Relaxed structures: In0.125Al0.1875Ga0.6875As/In0.25Ga0.75As on GaAs(001)

Each layer is strained to the substrate's lattice, and an alloy is one quasirandom cell.

A superlattice of the two layers (Al5As48Ga34In9), relaxed in r2SCAN:
96
Lattice="7.9917 0 0 0 7.9917 0 0 0 34.8735" pbc="T T T"
Ga 7.953 0 0.743
Ga 7.955 3.997 0.708
Ga 4.019 0.001 0.763
Ga 4.022 3.996 0.8
As 1.957 3.995 2.132
As 1.984 0.001 2.154
As 6.024 4.005 2.188
As 5.993 7.984 2.207
Al 1.967 2.012 3.566
Ga 6.012 2.012 3.58
Al 1.969 5.979 3.57
Ga 6.015 5.981 3.619
As 3.997 2.087 4.926
As 7.976 1.995 5.024
As 3.982 5.903 4.96
As 0.007 5.998 5.058
In 4.012 0.014 6.467
Ga 7.963 0.017 6.471
Ga 4.018 3.979 6.454
Ga 7.975 3.981 6.463
As 2.002 3.9 7.836
As 1.894 0.1 7.929
As 5.997 3.995 7.929
As 6.083 7.989 8.019
Al 1.977 2.021 9.384
Ga 6.016 2.015 9.399
In 1.98 5.973 9.385
Ga 6.02 5.974 9.404
As 0.008 2.027 10.846
As 3.991 1.993 10.787
As 4.086 6.002 10.876
As 7.909 5.978 10.935
Ga 4.012 3.978 12.228
Ga 4.013 0.022 12.263
Ga 7.983 0.025 12.282
Ga 7.982 3.981 12.319
As 2.009 0.004 13.696
As 5.991 0.024 13.702
As 2.039 3.996 13.677
As 5.96 3.975 13.683
Al 2.028 2.013 15.112
Ga 5.97 2.013 15.116
Al 2.028 5.982 15.109
Ga 5.97 5.982 15.075
As 7.985 2.087 16.464
As 7.974 5.904 16.452
As 4.013 1.993 16.571
As 4.023 6 16.559
Ga 4.049 0 18
Ga 4.037 3.997 17.986
Ga 7.946 3.997 17.966
In 7.951 7.99 17.981
As 1.989 3.999 19.304
As 2.095 7.988 19.401
As 5.996 3.987 19.488
As 5.913 0.008 19.581
Ga 5.98 5.975 20.949
In 2.009 2.024 20.971
Ga 5.979 2.016 20.99
In 2.009 5.967 20.975
As 4.082 2.008 22.52
As 7.903 1.998 22.499
As 4.106 5.979 22.487
As 7.882 5.99 22.467
Ga 4.046 4.01 23.902
Ga 7.939 4.01 23.901
Ga 4.047 7.973 23.902
Ga 7.941 7.974 23.9
As 2.008 4.079 25.234
As 1.999 7.902 25.255
As 5.994 0 25.387
As 5.98 3.994 25.368
In 2.021 2.007 26.789
Ga 5.98 2.011 26.788
Ga 2.02 5.975 26.766
Ga 5.985 5.979 26.78
As 7.986 5.908 28.157
As 4.018 5.992 28.236
As 4.109 1.993 28.332
As 7.886 2.086 28.254
Ga 4.049 4.014 29.705
Ga 7.93 4.021 29.703
Ga 4.063 7.967 29.71
In 7.932 7.966 29.725
As 1.993 3.998 31.009
As 2.104 7.99 31.103
As 5.986 4.022 31.236
As 5.896 7.972 31.33
In 2.017 2.024 32.677
Ga 5.964 2.019 32.697
In 2.017 5.969 32.68
Ga 5.962 5.977 32.735
As 4.079 2.02 34.246
As 7.899 1.992 34.185
As 7.908 6.001 34.193
As 4.068 5.973 34.257
